Relaxed structures: CaRhGe2

One point defect at a time was put into CaRhGe2: Ge vacancy (site 3 of 3); Rh vacancy; Ge-on-Rh antisite. The perfect cell has 32 atoms. Its lattice was held, and the atoms relaxed.

A neutral Ge vacancy (site 3 of 3) in CaRhGe2 (C2/m), 32-atom cell, relaxed in r2SCAN:
31
Lattice="8.8021 0 -0.001 0 -8.8665 0 2.2014 4.4333 -7.8933" pbc="T T T"
Ca 2.215 -2.293 -7.863
Ca 6.587 -2.266 -7.871
Ca 2.208 2.246 -7.888
Ge 4.42 -4.454 -6.705
Ge 8.778 -4.443 -6.644
Ge 4.516 -0.065 -6.628
Ge 8.663 -0.075 -6.577
Rh 4.403 2.191 -5.582
Rh 8.805 2.19 -5.556
Rh 4.287 -2.256 -5.532
Rh 8.914 -2.253 -5.489
Ge 2.207 -1.276 -4.777
Ge 2.207 1.324 -4.802
Ge 6.598 1.712 -4.771
Ca 2.216 -4.444 -4.662
Ca 6.59 -4.194 -4.64
Ca 4.511 -0.049 -3.326
Ca 8.701 -0.048 -3.321
Ge 4.411 -5.761 -3.095
Ge 8.801 -5.765 -3.092
Ge 4.418 -3.08 -3.092
Ge 8.784 -3.082 -3.079
Rh 2.206 -6.675 -2.39
Rh 2.204 -2.22 -2.396
Rh 6.603 -6.689 -2.348
Rh 6.598 -2.271 -2.241
Ge 2.148 -4.444 -1.305
Ge 2.201 -0.022 -1.299
Ge 6.648 -4.478 -1.239
Ge 6.612 -0.034 -1.187
Ca 4.393 -2.19 -0.013

A neutral Ge vacancy (site 3 of 3) in CaRhGe2 (C2/m), 32-atom cell, relaxed in PBEsol:
31
Lattice="8.7138 0 -0.0013 0 -8.8671 0 2.1796 4.4336 -7.8241" pbc="T T T"
Ca 2.19 -2.296 -7.788
Ca 6.526 -2.271 -7.792
Ca 2.179 2.257 -7.821
Ge 4.378 -4.449 -6.631
Ge 8.687 -4.437 -6.571
Ge 4.486 -0.057 -6.536
Ge 8.569 -0.064 -6.498
Rh 4.277 -2.256 -5.481
Rh 4.349 2.205 -5.539
Rh 8.728 2.203 -5.516
Rh 8.789 -2.249 -5.442
Ge 2.186 1.314 -4.75
Ge 2.184 -1.291 -4.733
Ge 6.533 1.677 -4.738
Ca 2.192 -4.441 -4.618
Ca 6.525 -4.229 -4.591
Ca 4.463 -0.052 -3.297
Ca 8.617 -0.051 -3.292
Ge 4.364 -5.765 -3.076
Ge 8.713 -5.769 -3.074
Ge 4.372 -3.087 -3.071
Ge 8.698 -3.088 -3.055
Rh 2.183 -6.678 -2.357
Rh 2.182 -2.216 -2.365
Rh 6.536 -6.694 -2.323
Rh 6.532 -2.251 -2.245
Ge 6.575 -4.468 -1.262
Ge 2.13 -4.444 -1.31
Ge 2.179 -0.019 -1.296
Ge 6.546 -0.032 -1.189
Ca 4.355 -2.17 -0.023

A neutral Rh vacancy in CaRhGe2 (C2/m), 32-atom cell, relaxed in r2SCAN:
31
Lattice="8.8021 0 -0.001 0 -8.8665 0 2.2014 4.4333 -7.8933" pbc="T T T"
Ca 2.224 -2.252 -7.866
Ca 2.217 2.266 -7.873
Ca 6.591 2.277 -7.874
Ge 4.405 -4.431 -6.66
Ge 8.797 -0.002 -6.66
Ge 8.795 -4.412 -6.627
Ge 4.411 -0.028 -6.605
Rh 8.824 2.217 -5.569
Rh 4.374 2.212 -5.531
Rh 4.409 -2.251 -5.426
Rh 8.781 -2.212 -5.45
Ge 6.584 -1.192 -5.129
Ge 2.203 -1.365 -4.758
Ge 2.196 1.283 -4.782
Ge 6.6 1.425 -4.842
Ca 2.211 -4.455 -4.659
Ca 6.595 -4.329 -4.616
Ca 4.462 -0.056 -3.226
Ca 8.736 -0.053 -3.24
Ge 4.383 -5.831 -3.123
Ge 8.825 -5.832 -3.128
Ge 4.377 -3.17 -2.991
Ge 8.839 -3.168 -3.022
Rh 6.607 -6.618 -2.397
Rh 2.197 -6.699 -2.348
Rh 2.197 -2.244 -2.288
Ge 6.59 -4.326 -1.433
Ge 2.242 -4.483 -1.32
Ge 2.186 -0.01 -1.23
Ge 6.614 0.185 -1.103
Ca 4.379 -6.737 -0.075

A neutral Rh vacancy in CaRhGe2 (C2/m), 32-atom cell, relaxed in PBEsol:
31
Lattice="8.7138 0 -0.0013 0 -8.8671 0 2.1796 4.4336 -7.8241" pbc="T T T"
Ca 2.195 -2.264 -7.804
Ca 2.202 2.274 -7.81
Ca 6.516 2.283 -7.807
Ge 4.358 -4.429 -6.59
Ge 8.715 -4.416 -6.571
Ge 8.729 -0.01 -6.581
Ge 4.337 -0.029 -6.525
Rh 4.335 2.218 -5.489
Rh 8.733 2.22 -5.534
Rh 4.368 -2.257 -5.384
Rh 8.692 -2.224 -5.416
Ge 6.522 -1.226 -4.999
Ge 6.537 1.409 -4.788
Ge 2.178 -1.359 -4.714
Ge 2.173 1.289 -4.74
Ca 2.187 -4.448 -4.607
Ca 6.533 -4.359 -4.596
Ca 4.403 -0.038 -3.204
Ca 8.664 -0.038 -3.217
Ge 4.343 -5.821 -3.097
Ge 8.733 -5.823 -3.113
Ge 4.359 -3.155 -2.972
Ge 8.724 -3.152 -3.002
Rh 6.541 -6.623 -2.364
Rh 2.175 -6.696 -2.322
Rh 2.177 -2.235 -2.278
Ge 6.53 -4.312 -1.446
Ge 2.209 -4.476 -1.315
Ge 2.169 -0.01 -1.232
Ge 6.542 0.146 -1.134
Ca 4.342 -6.736 -0.054

A neutral Ge-on-Rh antisite in CaRhGe2 (C2/m), 32-atom cell, relaxed in r2SCAN:
32
Lattice="8.8021 0 -0.001 0 -8.8665 0 2.2014 4.4333 -7.8933" pbc="T T T"
Ca 2.26 2.239 -7.879
Ca 6.547 2.238 -7.875
Ge 4.417 -4.437 -6.69
Ge 8.785 -4.462 -6.596
Ge 4.396 0.009 -6.629
Ge 8.819 0.002 -6.487
Rh 4.393 -2.212 -5.572
Rh 8.807 -2.241 -5.568
Rh 4.391 2.223 -5.545
Rh 8.813 2.225 -5.526
Ge 6.6 -1.287 -4.981
Ge 2.202 -1.337 -4.822
Ge 2.21 1.306 -4.789
Ge 6.597 1.397 -4.804
Ca 2.227 -4.471 -4.71
Ca 6.578 -4.385 -4.623
Ca 4.439 -0.015 -3.25
Ge 4.318 -3.08 -3.199
Ge 8.89 -3.085 -3.198
Ca 8.769 -0.014 -3.236
Ge 4.414 -5.78 -3.114
Ge 8.788 -5.77 -3.1
Rh 2.197 -6.632 -2.384
Rh 6.607 -6.633 -2.356
Rh 2.201 -2.207 -2.364
Ge 6.6 -2.231 -2.24
Ge 2.217 -4.428 -1.311
Ge 2.203 0.015 -1.256
Ge 6.599 0.128 -1.103
Ge 6.574 -4.571 -1.04
Ca 0.054 -6.706 -0.011
Ca 4.341 -6.729 -0.049

A neutral Ge-on-Rh antisite in CaRhGe2 (C2/m), 32-atom cell, relaxed in PBEsol:
32
Lattice="8.7138 0 -0.0013 0 -8.8671 0 2.1796 4.4336 -7.8241" pbc="T T T"
Ca 2.237 2.253 -7.804
Ca 6.485 2.253 -7.807
Ge 4.374 -4.438 -6.615
Ge 8.697 -4.463 -6.531
Ge 4.339 0.007 -6.539
Ge 8.744 0.001 -6.437
Rh 4.348 -2.222 -5.523
Rh 8.722 -2.244 -5.534
Rh 4.348 2.229 -5.494
Rh 8.727 2.225 -5.488
Ge 6.536 -1.288 -4.93
Ge 2.179 -1.34 -4.762
Ge 6.533 1.387 -4.769
Ca 2.203 -4.471 -4.661
Ge 2.187 1.308 -4.732
Ca 6.515 -4.391 -4.581
Ge 4.276 -3.092 -3.163
Ge 8.8 -3.092 -3.173
Ca 4.391 -0.02 -3.224
Ca 8.686 -0.017 -3.213
Ge 4.363 -5.785 -3.086
Ge 8.707 -5.773 -3.079
Rh 2.175 -6.638 -2.343
Rh 6.542 -6.644 -2.346
Rh 2.18 -2.201 -2.328
Ge 6.538 -2.2 -2.242
Ge 2.196 -4.426 -1.309
Ge 2.182 0.015 -1.254
Ge 6.488 -4.56 -1.087
Ge 6.533 0.14 -1.103
Ca 0.052 -6.712 -0.006
Ca 4.296 -6.739 -0.041
